Relaxed structures from a DFT study of these cases:
- a 2-atom Ir cluster on β-Si3N4(10-10) with 4.5 NH2 and 4.5 NH per nm²
- a single Ir adatom on β-Si3N4(10-10) with 4.5 NH2 and 4.5 NH per nm²
- a 3-atom Ir cluster on β-Si3N4(10-10) with 4.5 NH2 and 4.5 NH per nm²
- a 4-atom Ir cluster on β-Si3N4(10-10) with 4.5 NH2 and 4.5 NH per nm²
- a 5-atom Ir cluster on β-Si3N4(10-10) with 4.5 NH2 and 4.5 NH per nm²
- a 6-atom Ir cluster on β-Si3N4(10-10) with 4.5 NH2 and 4.5 NH per nm²

They can include metastable forms and reference structures, such as a clean host or a free molecule. Learned potentials proposed many of the starting structures, and made any amorphous part.

A slab (H30Ir6N54Si36), relaxed in rev-vdW-DF2 with the first 48 atoms held:
126
Lattice="11.5584 0 0 -1.5723 11.451 0 0 0 27.6" pbc="T T F"
H 10.956 0.417 2
H 8.768 2.326 2
H 6.58 4.234 2
H 4.391 6.142 2
H 2.203 8.051 2
H 0.014 9.96 2
H 4.838 0.961 3.159
H 2.649 2.87 3.159
H 0.461 4.778 3.159
H 9.831 6.686 3.159
H 7.642 8.595 3.159
H 5.454 10.504 3.159
Si 10.872 0.317 3.477
Si 8.683 2.225 3.477
Si 6.495 4.134 3.477
Si 4.306 6.042 3.477
Si 2.118 7.951 3.477
Si -0.071 9.859 3.477
N 5.232 0.477 3.956
N 9.247 0.663 3.975
N 3.044 2.386 3.956
N 7.058 2.571 3.975
N 0.855 4.294 3.956
N 4.87 4.48 3.975
N 10.225 6.203 3.956
N 2.681 6.388 3.975
N 8.037 8.111 3.956
N 0.493 8.297 3.975
N 5.848 10.02 3.956
N 9.863 10.205 3.975
N 0.355 1.511 4.179
N 9.725 3.42 4.179
N 7.536 5.328 4.179
N 5.348 7.237 4.179
N 3.159 9.145 4.179
N 0.971 11.054 4.179
Si 1.998 1.186 4.629
Si -0.19 3.095 4.629
Si 9.18 5.004 4.629
Si 6.991 6.912 4.629
Si 4.803 8.82 4.629
Si 2.614 10.729 4.629
Si 6.138 1.516 4.997
Si 3.95 3.425 4.997
Si 1.761 5.333 4.997
Si -0.427 7.242 4.997
Si 8.943 9.15 4.997
Si 6.754 11.059 4.997
N 0.689 6.324 5.95
N 7.256 0.601 5.957
N 5.079 2.506 5.962
N 2.884 4.42 5.959
N 10.056 8.236 5.961
N 7.872 10.14 5.956
N 2.092 1.27 6.365
N -0.08 3.186 6.359
N 9.277 5.096 6.363
N 7.104 7.003 6.373
N 4.923 8.927 6.376
N 2.721 10.838 6.366
Si 3.238 0.385 7.335
Si 1.064 2.303 7.332
Si 10.442 4.21 7.312
Si 8.25 6.115 7.336
Si 6.066 8.027 7.334
Si 3.859 9.939 7.328
Si 7.397 0.75 7.684
Si 5.195 2.642 7.698
Si 3.006 4.566 7.701
Si 0.827 6.468 7.683
Si 10.198 8.375 7.696
Si 8.024 10.291 7.685
N 9.048 0.43 8.122
N 2.494 6.189 8.125
N 6.846 2.324 8.219
N 4.67 4.237 8.153
N 0.285 8.054 8.153
N 9.661 9.964 8.189
N 4.154 1.442 8.335
N 1.974 3.362 8.306
N -0.205 5.261 8.293
N 9.156 7.171 8.343
N 6.987 9.084 8.319
N 4.784 11 8.308
N 0.168 1.279 8.439
N 9.51 3.168 8.359
N 2.96 8.934 8.433
N 0.78 10.82 8.448
N 7.347 5.101 8.463
N 5.181 7.007 8.458
Si 10.087 1.615 8.832
Si 7.908 3.525 8.873
Si 5.691 5.414 8.871
Si 3.529 7.354 8.852
Si 1.307 9.234 8.892
Si -0.858 11.155 8.911
H 9.473 6.758 9.238
H 7.214 8.732 9.248
H 3.729 1.663 9.253
H 1.958 3.231 9.34
H -0.311 5.187 9.329
H 4.486 11.076 9.279
N 9.869 1.404 10.601
N 5.407 5.224 10.631
N 3.484 7.265 10.641
N 1.148 8.94 10.598
N -1.086 11.094 10.64
N 7.954 3.43 10.661
H 10.572 0.689 10.904
H 8.947 1.045 10.873
H 0.468 8.249 10.926
H 5.613 4.282 10.975
H 2.678 7.84 10.957
H 7.419 2.694 11.13
H 7.764 4.312 11.139
H 4.327 7.672 11.063
H -1.084 10.174 11.081
H 1.09 0.281 11.173
H 5.905 5.882 11.24
Ir 3.167 5.226 11.267
H 1.299 9.676 11.286
Ir 10.278 3.339 11.37
Ir 2.977 2.823 11.476
Ir 10.457 5.747 11.486
Ir 0.829 3.144 12.323
Ir 1.073 5.46 12.277

A slab (H30Ir6N54Si36, net moment 2 μB), relaxed in PBEsol with the first 48 atoms held:
126
Lattice="11.5584 0 0 -1.5723 11.451 0 0 0 27.6" pbc="T T F"
H 10.956 0.417 2
H 8.768 2.326 2
H 6.58 4.234 2
H 4.391 6.142 2
H 2.203 8.051 2
H 0.014 9.96 2
H 4.838 0.961 3.159
H 2.649 2.87 3.159
H 0.461 4.778 3.159
H 9.831 6.686 3.159
H 7.642 8.595 3.159
H 5.454 10.504 3.159
Si 10.872 0.317 3.477
Si 8.683 2.225 3.477
Si 6.495 4.134 3.477
Si 4.306 6.042 3.477
Si 2.118 7.951 3.477
Si -0.071 9.859 3.477
N 5.232 0.477 3.956
N 9.247 0.663 3.975
N 3.044 2.386 3.956
N 7.058 2.571 3.975
N 0.855 4.294 3.956
N 4.87 4.48 3.975
N 10.225 6.203 3.956
N 2.681 6.388 3.975
N 8.037 8.111 3.956
N 0.493 8.297 3.975
N 5.848 10.02 3.956
N 9.863 10.205 3.975
N 0.355 1.511 4.179
N 9.725 3.42 4.179
N 7.536 5.328 4.179
N 5.348 7.237 4.179
N 3.159 9.145 4.179
N 0.971 11.054 4.179
Si 1.998 1.186 4.629
Si -0.19 3.095 4.629
Si 9.18 5.004 4.629
Si 6.991 6.912 4.629
Si 4.803 8.82 4.629
Si 2.614 10.729 4.629
Si 6.138 1.516 4.997
Si 3.95 3.425 4.997
Si 1.761 5.333 4.997
Si -0.427 7.242 4.997
Si 8.943 9.15 4.997
Si 6.754 11.059 4.997
N 7.248 0.591 5.944
N 10.066 8.231 5.945
N 7.878 10.149 5.923
N 5.079 2.522 5.965
N 2.892 4.421 5.971
N 0.685 6.312 5.958
N 2.088 1.28 6.363
N -0.106 3.156 6.374
N 9.281 5.07 6.361
N 7.115 7.037 6.375
N 4.893 8.93 6.367
N 2.722 10.841 6.36
Si 3.218 0.365 7.32
Si 10.405 4.156 7.335
Si 8.217 6.066 7.298
Si 6.018 8.006 7.309
Si 3.817 9.909 7.326
Si 1.014 2.232 7.35
Si 8.027 10.341 7.638
Si 7.363 0.735 7.665
Si 5.18 2.651 7.704
Si 3.001 4.538 7.714
Si 0.805 6.442 7.69
Si 10.219 8.399 7.677
N 9.006 0.444 8.096
N 9.651 9.981 8.077
N 6.815 2.292 8.18
N 2.434 6.109 8.201
N 0.278 8.018 8.173
N 4.151 1.421 8.332
N 1.966 3.306 8.314
N 4.646 4.226 8.265
N -0.253 5.244 8.31
N 9.156 7.133 8.301
N 6.874 9.178 8.285
N 4.766 10.958 8.333
N 7.325 5.032 8.356
N 5.108 6.981 8.366
N 2.926 8.888 8.421
N 0.772 10.786 8.38
N 0.133 1.224 8.467
N 9.516 3.154 8.458
H 6.158 9.708 8.821
Si 10.068 1.55 8.873
Si 7.867 3.471 8.881
Si 5.738 5.456 8.887
Si 3.481 7.31 8.875
Si 1.273 9.235 8.889
H 3.6 1.719 9.14
H 9.582 6.628 9.109
H 4.224 11.297 9.132
Si -0.79 11.139 9.151
H 1.677 3.373 9.289
H -0.41 5.227 9.324
Ir 8.391 8.621 9.683
N 9.87 1.273 10.638
N 7.734 3.263 10.597
N 3.434 7.062 10.594
N 5.827 5.584 10.667
N 1.101 9.134 10.66
N 1.565 0.414 10.761
H 2.577 0.371 10.9
H 9.018 1.805 10.926
H 6.931 2.771 10.987
H 4.901 5.97 10.964
H 2.558 6.744 11.012
H 0.893 8.188 11.018
Ir -0.922 9.92 11.049
H 5.992 4.683 11.13
H 10.643 1.71 11.157
H 8.036 4.062 11.179
Ir 7.351 6.995 11.203
H 3.89 7.76 11.19
H 1.858 9.54 11.223
Ir 8.242 10.642 11.223
H 1.172 1.092 11.415
Ir 9.782 7.666 11.522
Ir 7.921 8.834 12.674

A slab (H30Ir6N54Si36, net moment 2 μB), relaxed in rev-vdW-DF2 with the first 48 atoms held:
126
Lattice="11.5584 0 0 -1.5723 11.451 0 0 0 27.6" pbc="T T F"
H 10.956 0.417 2
H 8.768 2.326 2
H 6.58 4.234 2
H 4.391 6.142 2
H 2.203 8.051 2
H 0.014 9.96 2
H 4.838 0.961 3.159
H 2.649 2.87 3.159
H 0.461 4.778 3.159
H 9.831 6.686 3.159
H 7.642 8.595 3.159
H 5.454 10.504 3.159
Si 10.872 0.317 3.477
Si 8.683 2.225 3.477
Si 6.495 4.134 3.477
Si 4.306 6.042 3.477
Si 2.118 7.951 3.477
Si -0.071 9.859 3.477
N 5.232 0.477 3.956
N 9.247 0.663 3.975
N 3.044 2.386 3.956
N 7.058 2.571 3.975
N 0.855 4.294 3.956
N 4.87 4.48 3.975
N 10.225 6.203 3.956
N 2.681 6.388 3.975
N 8.037 8.111 3.956
N 0.493 8.297 3.975
N 5.848 10.02 3.956
N 9.863 10.205 3.975
N 0.355 1.511 4.179
N 9.725 3.42 4.179
N 7.536 5.328 4.179
N 5.348 7.237 4.179
N 3.159 9.145 4.179
N 0.971 11.054 4.179
Si 1.998 1.186 4.629
Si -0.19 3.095 4.629
Si 9.18 5.004 4.629
Si 6.991 6.912 4.629
Si 4.803 8.82 4.629
Si 2.614 10.729 4.629
Si 6.138 1.516 4.997
Si 3.95 3.425 4.997
Si 1.761 5.333 4.997
Si -0.427 7.242 4.997
Si 8.943 9.15 4.997
Si 6.754 11.059 4.997
N 10.066 8.23 5.945
N 7.875 10.147 5.925
N 7.245 0.588 5.951
N 5.076 2.519 5.968
N 2.888 4.419 5.974
N 0.684 6.313 5.961
N 2.084 1.271 6.366
N -0.106 3.152 6.378
N 9.284 5.074 6.368
N 7.117 7.034 6.381
N 4.896 8.925 6.372
N 2.719 10.834 6.363
Si 3.216 0.363 7.327
Si 10.408 4.156 7.343
Si 8.221 6.073 7.313
Si 6.025 8.007 7.321
Si 3.821 9.909 7.333
Si 1.016 2.229 7.358
Si 8.043 10.347 7.638
Si 7.371 0.742 7.675
Si 5.186 2.657 7.71
Si 3.004 4.542 7.721
Si 0.813 6.452 7.695
Si 10.228 8.416 7.673
N 9.018 0.449 8.107
N 9.664 9.993 8.073
N 6.825 2.303 8.183
N 2.442 6.12 8.202
N 0.284 8.031 8.178
N 4.155 1.426 8.321
N 1.958 3.317 8.315
N 4.652 4.234 8.267
N -0.258 5.26 8.316
N 9.161 7.155 8.318
N 6.909 9.166 8.297
N 4.781 10.954 8.333
N 7.335 5.045 8.389
N 5.121 6.991 8.398
N 2.939 8.894 8.443
N 0.783 10.792 8.409
N 0.14 1.228 8.487
N 9.524 3.16 8.479
H 6.202 9.687 8.845
Si 10.076 1.556 8.897
Si 7.874 3.477 8.904
Si 5.74 5.457 8.913
Si 3.487 7.314 8.9
Si 1.287 9.24 8.904
H 9.64 6.615 9.058
H 3.735 1.596 9.235
Si -0.785 11.142 9.171
H 4.343 11.186 9.226
H 1.807 3.256 9.322
H -0.293 5.131 9.331
Ir 8.369 8.582 9.786
N 7.715 3.248 10.615
N 3.422 7.064 10.617
N 9.886 1.263 10.663
N 5.802 5.541 10.7
N 1.097 9.15 10.679
N 1.566 0.457 10.795
H 2.567 0.381 10.991
H 9.045 1.788 10.969
H 6.937 2.715 10.997
H 4.884 5.911 11.014
H 0.932 8.205 11.049
H 5.973 4.633 11.14
H 2.549 6.763 11.05
Ir -0.959 9.951 11.098
H 10.667 1.681 11.184
H 8.026 4.009 11.235
H 3.921 7.725 11.221
H 1.848 9.581 11.232
Ir 7.325 6.974 11.313
Ir 8.166 10.607 11.311
H 1.168 1.146 11.434
Ir 9.766 7.68 11.655
Ir 7.856 8.826 12.818
